Relaxed structures: Zr3Fe2Au

Films of Zr3Fe2Au with (101) faces were cut to different thicknesses. Each has the bulk's composition, and bare surfaces. Indices refer to the conventional cell of the ordered crystal (P4/mmm). The in-plane lattice was held at the bulk's, and all atoms relaxed.

Zr3Fe2Au (P4/mmm), relaxed in PBEsol:
{"group": "P4/mmm", "cell": {"a": 3.083, "c": 10.469}, "sites": [["Au", "1d", 0.5, 0.5, 0.5], ["Fe", "2h", 0.5, 0.5, 0.1508], ["Zr", "1a", 0, 0, 0], ["Zr", "2g", 0, 0, 0.3039]]}

The (101) surface of Zr3Fe2Au (P4/mmm), 5.9 Å film, spin-polarized, relaxed in PBEsol:
12
Lattice="10.9132 0 0 0 3.083 0 0 0 18.0226" pbc="T T F"
Zr 7.147 0 6.808
Fe 1.319 1.541 7.051
Au 4.6 1.541 7.258
Zr 10.264 0 7.513
Zr 2.423 0 8.547
Fe 8.136 1.541 8.476
Zr 5.877 0 9.475
Fe 0.165 1.541 9.546
Zr 8.95 0 10.509
Au 3.7 1.541 10.765
Fe 6.981 1.541 10.972
Zr 1.153 0 11.215

The (101) surface of Zr3Fe2Au (P4/mmm), 8.9 Å film, relaxed in PBEsol:
18
Lattice="10.9132 0 0 0 3.083 0 0 0 20.9801" pbc="T T F"
Zr 7.119 0 6.862
Fe 1.187 1.541 6.9
Zr 10.21 0 7.46
Au 4.693 1.541 7.523
Zr 2.321 0 8.388
Fe 8.145 1.541 8.53
Fe 0.239 1.541 9.471
Zr 6.111 0 9.62
Zr 9.171 0 10.49
Au 3.715 1.541 10.49
Zr 1.319 0 11.36
Fe 7.19 1.541 11.509
Fe 10.198 1.541 12.451
Zr 5.108 0 12.592
Zr 8.133 0 13.52
Au 2.737 1.541 13.457
Zr 0.311 0 14.118
Fe 6.242 1.541 14.08

The (101) surface of Zr3Fe2Au (P4/mmm), 11.8 Å film, relaxed in PBEsol:
24
Lattice="10.9132 0 0 0 3.083 0 0 0 23.9375" pbc="T T F"
Zr 7.081 0 6.888
Fe 1.254 1.541 6.91
Zr 10.237 0 7.443
Au 4.613 1.541 7.46
Zr 2.305 0 8.443
Fe 8.176 1.541 8.494
Fe 0.215 1.541 9.46
Zr 6.059 0 9.569
Zr 9.157 0 10.456
Au 3.663 1.541 10.561
Zr 1.247 0 11.435
Fe 7.234 1.541 11.532
Fe 10.238 1.541 12.405
Zr 5.312 0 12.503
Au 2.896 1.541 13.377
Zr 8.315 0 13.481
Zr 0.5 0 14.369
Fe 6.343 1.541 14.478
Fe 9.295 1.541 15.443
Zr 4.254 0 15.494
Zr 7.235 0 16.494
Au 1.946 1.541 16.477
Zr 10.391 0 17.05
Fe 5.304 1.541 17.027
